Relaxed structures: Pnma MoO3(100) on Pnma Cs2S(100)

4 cells of MoO3(100) on 1 of Cs2S(100), with [011] along [010]; the film is strained by +1.6% and −4.6% in the plane and +1.1% along its normal. The learned potential PET-MAD placed the film on the substrate, for up to three pairs of terminations. DFT then relaxed up to 6 Å on each side of the interface, with the rest of the substrate held and the rest of the film rigid, and the same atoms of each slab alone.

The interface (20 Cs, 24 Mo, 72 O and 10 S atoms), relaxed in r2SCAN+rVV10:
126
Lattice="5.354 0 0 0 10.4148 0 0 0 56" pbc="T T F"
Cs 4.019 3.322 6.559
Cs 1.341 0.136 7.427
S 1.337 3.793 8.435
S 4.013 9.387 8.911
Cs 4.021 6.098 9.356
Cs 4.018 1.869 10.551
Cs 1.34 8.602 11.077
Cs 1.344 4.422 11.93
S 1.339 1.16 12.812
S 4.016 6.367 12.944
Cs 4.016 9.656 13.74
Cs 4.016 3.384 14.776
Cs 1.339 7.031 15.215
Cs 1.339 0.759 16.251
S 1.339 4.048 17.047
S 4.016 9.255 17.179
Cs 4.016 5.966 17.974
Cs 4.016 1.823 19.011
Cs 1.339 8.592 19.45
Cs 1.339 4.449 20.486
S 1.339 1.16 21.281
S 4.016 6.367 21.413
Cs 4.018 9.722 22.512
Cs 3.995 3.289 23.411
Cs 1.332 6.942 23.848
S 1.317 3.947 25.466
S 4.01 8.714 25.691
Cs 1.314 0.602 26.665
Cs 3.991 4.141 27.714
Cs 1.355 7.151 27.698
O 4.078 1.588 29.289
O 1.305 4.431 29.311
O 4.046 6.802 29.315
O 1.285 9.628 29.328
Mo 4.025 1.68 30.989
Mo 1.334 4.318 31.019
Mo 4.017 6.909 31.023
Mo 1.329 9.543 31.027
O 2.69 3.007 31.142
O 2.669 8.209 31.169
O 0.005 5.613 31.33
O 0.001 0.407 31.359
O 0.002 3.007 31.431
O 2.68 0.408 31.491
O 2.68 5.61 31.497
O 5.347 8.219 31.451
O 3.982 1.747 33.385
O 1.384 4.264 33.372
O 3.982 6.952 33.378
O 1.383 9.474 33.381
O 1.313 1.658 33.633
O 4.067 4.336 33.634
O 1.313 6.864 33.635
O 4.063 9.541 33.635
Mo 2.719 0.37 33.936
Mo 0.035 2.967 33.938
Mo 2.715 5.573 33.935
Mo 0.039 8.177 33.938
O 2.7 0.384 35.601
O 0.023 2.988 35.601
O 2.7 5.592 35.601
O 0.023 8.195 35.601
O 0.019 0.384 36.207
O 2.696 2.988 36.207
O 0.019 5.592 36.207
O 2.696 8.196 36.207
Mo 0.069 0.333 37.877
Mo 2.746 2.937 37.877
Mo 0.069 5.54 37.877
Mo 2.746 8.144 37.877
O 4.064 1.792 38.182
O 1.387 4.396 38.182
O 4.064 6.999 38.182
O 1.387 9.603 38.182
O 1.315 1.807 38.383
O 3.992 4.411 38.383
O 1.315 7.014 38.383
O 3.992 9.618 38.383
O 5.32 0.497 40.304
O 2.643 3.101 40.304
O 5.32 5.705 40.304
O 2.643 8.309 40.304
O 2.577 0.522 40.505
O 5.254 3.126 40.505
O 2.577 5.729 40.505
O 5.254 8.333 40.505
Mo 1.197 1.96 40.813
Mo 3.874 4.563 40.813
Mo 1.197 7.167 40.813
Mo 3.874 9.771 40.813
O 1.248 1.905 42.482
O 3.924 4.508 42.482
O 1.248 7.112 42.482
O 3.924 9.716 42.482
O 3.921 1.906 43.092
O 1.244 4.509 43.092
O 3.921 7.113 43.092
O 1.244 9.717 43.092
Mo 3.872 1.951 44.76
Mo 1.195 4.554 44.76
Mo 3.872 7.158 44.76
Mo 1.195 9.762 44.76
O 5.277 0.552 45.078
O 2.6 3.156 45.078
O 5.277 5.759 45.078
O 2.6 8.363 45.078
O 2.643 0.517 45.256
O 5.32 3.12 45.256
O 2.643 5.724 45.256
O 5.32 8.328 45.256
O 3.966 1.841 47.206
O 1.29 4.445 47.206
O 3.966 7.049 47.206
O 1.29 9.652 47.206
O 1.344 1.815 47.409
O 4.021 4.419 47.409
O 1.344 7.022 47.409
O 4.021 9.626 47.409
Mo 2.714 0.394 47.723
Mo 0.037 2.997 47.723
Mo 2.714 5.601 47.723
Mo 0.037 8.205 47.723
O 2.666 0.434 49.384
O 5.343 3.038 49.384
O 2.666 5.642 49.384
O 5.343 8.245 49.384

The strained slab of Pnma MoO3(100) alone (24 Mo and 72 O atoms), relaxed in r2SCAN+rVV10:
96
Lattice="5.354 0 0 0 10.4148 0 0 0 33.6" pbc="T T F"
O 3.931 1.822 6.823
O 1.246 4.435 6.823
O 3.931 7.029 6.823
O 1.246 9.643 6.823
Mo 3.88 1.871 8.484
Mo 1.202 4.476 8.485
Mo 3.879 7.078 8.484
Mo 1.201 9.684 8.485
O 5.255 0.446 8.809
O 2.578 3.049 8.798
O 5.256 5.653 8.809
O 2.578 8.256 8.798
O 2.645 0.412 8.991
O 5.32 3.017 8.99
O 2.645 5.619 8.991
O 5.32 8.224 8.99
O 3.958 1.744 10.941
O 1.289 4.339 10.941
O 3.958 6.951 10.941
O 1.289 9.546 10.941
O 1.321 1.677 11.12
O 4.004 4.285 11.12
O 1.322 6.884 11.12
O 4.003 9.492 11.12
Mo 2.771 0.317 11.442
Mo 0.094 2.92 11.442
Mo 2.771 5.524 11.442
Mo 0.094 8.127 11.442
O 2.721 0.368 13.108
O 0.044 2.971 13.108
O 2.721 5.575 13.108
O 0.044 8.179 13.108
O 0.041 0.368 13.713
O 2.718 2.972 13.713
O 0.041 5.575 13.713
O 2.718 8.179 13.713
Mo 0.09 0.317 15.383
Mo 2.767 2.92 15.383
Mo 0.09 5.524 15.383
Mo 2.767 8.128 15.383
O 4.085 1.775 15.688
O 1.408 4.379 15.688
O 4.085 6.983 15.688
O 1.408 9.586 15.688
O 1.336 1.79 15.89
O 4.013 4.394 15.89
O 1.336 6.998 15.89
O 4.013 9.601 15.89
O 5.341 0.481 17.81
O 2.664 3.085 17.81
O 5.341 5.688 17.81
O 2.664 8.292 17.81
O 2.599 0.505 18.012
O 5.275 3.109 18.012
O 2.599 5.713 18.012
O 5.275 8.317 18.012
Mo 1.218 1.943 18.319
Mo 3.895 4.547 18.319
Mo 1.218 7.151 18.319
Mo 3.895 9.754 18.319
O 1.269 1.888 19.989
O 3.946 4.492 19.989
O 1.269 7.096 19.989
O 3.946 9.699 19.989
O 3.942 1.889 20.598
O 1.265 4.493 20.598
O 3.942 7.096 20.598
O 1.265 9.7 20.598
Mo 3.893 1.934 22.266
Mo 1.216 4.538 22.266
Mo 3.893 7.142 22.266
Mo 1.216 9.745 22.266
O 5.298 0.535 22.585
O 2.621 3.139 22.585
O 5.298 5.743 22.585
O 2.621 8.346 22.585
O 2.664 0.5 22.762
O 5.341 3.104 22.762
O 2.664 5.707 22.762
O 5.341 8.311 22.762
O 3.988 1.825 24.713
O 1.311 4.428 24.713
O 3.988 7.032 24.713
O 1.311 9.636 24.713
O 1.365 1.798 24.915
O 4.042 4.402 24.915
O 1.365 7.006 24.915
O 4.042 9.61 24.915
Mo 2.735 0.377 25.229
Mo 0.058 2.981 25.229
Mo 2.735 5.585 25.229
Mo 0.058 8.188 25.229
O 2.687 0.418 26.89
O 0.01 3.022 26.89
O 2.687 5.625 26.89
O 0.01 8.229 26.89

The interface (20 Cs, 24 Mo, 72 O and 10 S atoms), relaxed in r2SCAN+rVV10:
126
Lattice="5.354 0 0 0 10.4148 0 0 0 56" pbc="T T F"
Cs 1.345 7.256 6.642
Cs 1.335 1.041 6.978
S 4.008 9.224 8.048
S 1.339 4.094 8.298
Cs 4.019 5.867 9.182
Cs 4.017 1.847 9.993
Cs 1.342 8.659 10.537
Cs 1.342 4.43 11.72
S 1.339 1.16 12.445
S 4.016 6.367 12.577
Cs 4.016 9.656 13.373
Cs 4.016 3.384 14.409
Cs 1.339 7.031 14.848
Cs 1.339 0.759 15.884
S 1.339 4.048 16.68
S 4.016 9.255 16.812
Cs 4.016 5.966 17.607
Cs 4.016 1.823 18.644
Cs 1.339 8.592 19.082
Cs 1.339 4.449 20.119
S 1.339 1.16 20.914
S 4.016 6.367 21.046
Cs 4.017 9.649 21.73
Cs 4.034 3.503 23.06
Cs 1.359 7.038 23.683
Cs 1.365 0.694 24.532
S 4.043 9.027 24.957
S 1.357 3.994 25.115
Cs 4.068 5.825 27.22
Cs 4.08 0.671 27.72
O 1.404 0.691 29.036
O 4.086 3.347 29.056
O 1.401 5.915 29.051
O 4.093 8.409 29.057
Mo 1.41 0.683 30.744
Mo 1.409 5.893 30.747
Mo 4.085 3.305 30.756
Mo 4.091 8.469 30.755
O 0.046 1.967 30.976
O 2.76 4.614 31.018
O 0.058 7.17 31.046
O 2.774 9.815 30.958
O 2.737 1.998 31.205
O 0.09 4.575 31.234
O 2.736 7.201 31.243
O 0.092 9.776 31.196
O 1.419 0.673 33.117
O 4.086 3.285 33.132
O 4.088 8.497 33.133
O 1.42 5.88 33.152
O 4.119 0.658 33.357
O 1.435 3.251 33.365
O 4.12 5.865 33.363
O 1.435 8.464 33.366
Mo 2.834 1.893 33.672
Mo 0.159 4.496 33.673
Mo 2.834 7.098 33.673
Mo 0.157 9.703 33.672
O 2.796 1.931 35.337
O 0.119 4.535 35.337
O 2.796 7.138 35.337
O 0.119 9.742 35.337
O 0.115 1.931 35.942
O 2.792 4.535 35.942
O 0.115 7.139 35.942
O 2.792 9.742 35.942
Mo 0.165 1.88 37.612
Mo 2.842 4.484 37.612
Mo 0.165 7.087 37.612
Mo 2.842 9.691 37.612
O 1.483 0.735 37.917
O 4.16 3.339 37.917
O 1.483 5.942 37.917
O 4.16 8.546 37.917
O 4.088 0.75 38.119
O 1.411 3.354 38.119
O 4.088 5.957 38.119
O 1.411 8.561 38.119
O 0.062 2.044 40.039
O 2.739 4.648 40.039
O 0.062 7.252 40.039
O 2.739 9.855 40.039
O 2.673 2.069 40.241
O 5.35 4.673 40.241
O 2.673 7.276 40.241
O 5.35 9.88 40.241
Mo 3.97 0.903 40.548
Mo 1.293 3.506 40.548
Mo 3.97 6.11 40.548
Mo 1.293 8.714 40.548
O 4.021 0.848 42.217
O 1.343 3.451 42.217
O 4.021 6.055 42.217
O 1.343 8.659 42.217
O 1.34 0.849 42.827
O 4.017 3.452 42.827
O 1.34 6.056 42.827
O 4.017 8.66 42.827
Mo 1.291 0.894 44.495
Mo 3.968 3.498 44.495
Mo 1.291 6.101 44.495
Mo 3.968 8.705 44.495
O 0.019 2.099 44.814
O 2.696 4.702 44.814
O 0.019 7.306 44.814
O 2.696 9.91 44.814
O 2.739 2.063 44.991
O 0.062 4.667 44.991
O 2.739 7.271 44.991
O 0.062 9.874 44.991
O 1.385 0.784 46.942
O 4.062 3.388 46.942
O 1.385 5.992 46.942
O 4.062 8.595 46.942
O 4.117 0.758 47.144
O 1.44 3.362 47.144
O 4.117 5.965 47.144
O 1.44 8.569 47.144
Mo 2.81 1.94 47.458
Mo 0.133 4.544 47.458
Mo 2.81 7.148 47.458
Mo 0.133 9.752 47.458
O 2.762 1.981 49.119
O 0.085 4.585 49.119
O 2.762 7.189 49.119
O 0.085 9.792 49.119
